Relaxed crystal structures

Hg7Se2 (P-4m2), relaxed in r2SCAN+rVV10:
{"group": "P-4m2", "cell": {"a": 4.089, "c": 14.305}, "sites": [["Hg", "1a", 0, 0, 0], ["Se", "2g", 0, 0.5, 0.1166], ["Hg", "2e", 0, 0, 0.3177], ["Hg", "2f", 0.5, 0.5, 0.2492], ["Hg", "2g", 0, 0.5, 0.5234]]}

Te5Se (I4/mmm), relaxed in r2SCAN+rVV10:
{"group": "I4/mmm", "cell": {"a": 4.41, "c": 18.71}, "sites": [["Se", "2a", 0, 0, 0], ["Te", "2b", 0, 0, 0.5], ["Te", "4e", 0, 0, 0.1593], ["Te", "4e", 0, 0, 0.3363]]}

TeSe2 (C2/m), relaxed in r2SCAN+rVV10:
{"group": "C2/m", "cell": {"a": 7.946, "b": 3.948, "c": 5.36, "beta": 92.14}, "sites": [["Te", "2b", 0, 0.5, 0], ["Se", "4i", 0.11, 0, 0.6602]]}

TeSe (C2/m), relaxed in r2SCAN+rVV10:
{"group": "C2/m", "cell": {"a": 7.568, "b": 4.145, "c": 7.149, "beta": 104.94}, "sites": [["Te", "4i", 0.8586, 0, 0.1329], ["Se", "4i", 0.6038, 0, 0.3832]]}

HgTe2 (P-4m2), relaxed in r2SCAN+rVV10:
{"group": "P-4m2", "cell": {"a": 4.47, "c": 4.742}, "sites": [["Hg", "1a", 0, 0, 0], ["Te", "2g", 0, 0.5, 0.4097]]}

Te2Se (C2/m), relaxed in r2SCAN+rVV10:
{"group": "C2/m", "cell": {"a": 7.285, "b": 4.207, "c": 5.625, "beta": 88.36}, "sites": [["Se", "2b", 0, 0.5, 0], ["Te", "4i", 0.1445, 0, 0.6665]]}

Se2S (C2/m), relaxed in r2SCAN+rVV10:
{"group": "C2/m", "cell": {"a": 8.17, "b": 3.578, "c": 4.901, "beta": 93.41}, "sites": [["S", "2b", 0, 0.5, 0], ["Se", "4i", 0.1025, 0, 0.6779]]}

Hg8Te (P4/m), relaxed in r2SCAN+rVV10:
{"group": "P4/m", "cell": {"a": 8.997, "c": 2.966}, "sites": [["Te", "1a", 0, 0, 0], ["Hg", "4j", 0.3401, 0.9569, 0], ["Hg", "4j", 0.3756, 0.2952, 0]]}

Hg8S (P-62m), relaxed in r2SCAN+rVV10:
{"group": "P-62m", "cell": {"a": 9.436, "c": 2.849}, "sites": [["S", "1a", 0, 0, 0], ["Hg", "3f", 0.3121, 0, 0], ["Hg", "3f", 0.658, 0, 0], ["Hg", "2c", "1/3", "2/3", 0]]}

Hg (P6/mmm), relaxed in r2SCAN+rVV10:
{"group": "P6/mmm", "cell": {"a": 3.144, "c": 2.929}, "sites": [["Hg", "1a", 0, 0, 0]]}

TeSe (P4/nmm), relaxed in r2SCAN+rVV10:
{"group": "P4/nmm", "origin": 2, "cell": {"a": 3.333, "c": 10.622}, "sites": [["Te", "2c", 0.25, 0.25, 0.1481], ["Se", "2c", 0.25, 0.25, 0.3757]]}

TeSe (P4/nmm), relaxed in r2SCAN:
{"group": "P4/nmm", "origin": 2, "cell": {"a": 3.446, "c": 10.844}, "sites": [["Te", "2c", 0.25, 0.25, 0.152], ["Se", "2c", 0.25, 0.25, 0.371]]}

SeS (P4/nmm), relaxed in r2SCAN+rVV10:
{"group": "P4/nmm", "origin": 2, "cell": {"a": 3.173, "c": 9.801}, "sites": [["Se", "2c", 0.25, 0.25, 0.1519], ["S", "2c", 0.25, 0.25, 0.3583]]}
